Relaxed surfaces of Hf5B8Tl2 (P-3m1)

Miller indices refer to the conventional cell with roughly a = 3.2 Å, c = 21.9 Å. A slab's termination, or an adsorbate's site, needn't be the most stable one. Unless it was free, the lattice is the bulk crystal's, which may come from another functional.

A (0001) slab (8 B, 5 Hf and 2 Tl atoms), relaxed in r2SCAN:
15
Lattice="3.1686 0 0 -1.5843 2.7441 0 0 0 33.9659" pbc="T T F"
Tl 1.584 0.915 7.503
Hf 0 0 10.122
B 1.584 0.915 11.783
B 0 1.829 11.781
Hf 0 0 13.517
B 1.584 0.915 15.252
B 0 1.829 15.252
Hf 0 0 16.983
B 1.584 0.915 18.714
B 0 1.829 18.714
Hf 0 0 20.448
B 1.584 0.915 22.184
B 0 1.829 22.182
Hf 0 0 23.844
Tl 0 1.829 26.463
